Relaxed surfaces of MgAlH5P2O10 (P21)

Miller indices refer to the conventional cell with roughly a = 5.0 Å, b = 7.7 Å, c = 9.9 Å, beta = 103.0°. A slab's termination, or an adsorbate's site, needn't be the most stable one. Unless it was free, the lattice is the bulk crystal's, which may come from another functional.

A (001) slab (4 Al, 20 H, 4 Mg, 40 O and 8 P atoms), relaxed in r2SCAN:
76
Lattice="4.9861 0 0 0 7.7671 0 0 0 34.0271" pbc="T T F"
O 1.003 0.4 6.74
H 0.058 0.391 7.024
O 3.365 7.729 7.45
P 2.093 0.677 7.829
H 3.625 6.278 7.803
O 2.277 2.172 8.045
O 3.944 5.344 8.099
H 4.891 5.445 8.259
Mg 3.034 3.734 8.777
O 1.494 0.06 9.146
O 1.442 4.615 9.601
H 0.683 4.071 9.925
O 4.265 3.197 10.231
H 1.507 5.385 10.197
Al 1.821 0.39 10.802
O 3.466 0.93 11.009
P 4.345 2.137 11.314
O 0.807 1.648 11.506
O 1.569 6.618 11.589
O 4.637 5.417 12.565
O 3.906 2.711 12.687
P 1.044 5.976 12.897
O 1.949 4.766 13.198
Al 3.603 4.292 13.397
H 3.663 1.201 13.769
H 1.081 2.016 13.887
O 0.965 6.956 14.033
O 3.54 0.311 14.129
H 4.428 7.658 14.162
O 1.4 1.957 14.797
O 4.036 4.13 15.074
H 0.882 2.596 15.305
Mg 2.081 0.029 15.525
O 2.884 6.107 16.198
P 3.584 4.801 16.401
O 0.507 7.669 16.819
O 3.334 1.224 16.86
H 3.084 2.194 16.977
H 0.225 6.077 17.05
O 2.801 3.785 17.208
O 4.961 5.108 17.167
P 4.711 0.918 17.626
O 0.425 2.224 17.829
Mg 1.228 3.912 18.502
H 2.426 6.48 18.722
O 4.258 0.246 18.954
O 1.908 5.84 19.23
H 3.866 3.774 19.866
O 4.755 4.195 19.898
O 2.344 3.072 19.994
H 2.228 5.899 20.14
H 4.632 5.084 20.258
Al 4.692 0.409 20.63
O 1.36 0.882 20.829
P 2.265 2.092 21.13
O 4.389 6.595 21.34
O 3.658 1.533 21.462
O 1.74 2.734 22.438
O 2.502 5.531 22.521
P 3.95 6.02 22.713
O 4.829 4.813 23.018
Al 1.487 4.273 23.226
H 1.802 1.501 23.83
O 4.03 7.081 23.796
H 2.626 0.187 24.102
O 1.867 0.731 24.426
O 1.814 3.944 24.881
Mg 0.274 7.617 25.25
H 3.404 1.561 25.768
O 4.351 1.46 25.928
O 1.031 6.056 25.982
H 4.67 2.394 26.224
P 1.216 4.56 26.199
O 4.93 3.846 26.577
H 3.251 4.275 27.003
O 2.306 4.284 27.288
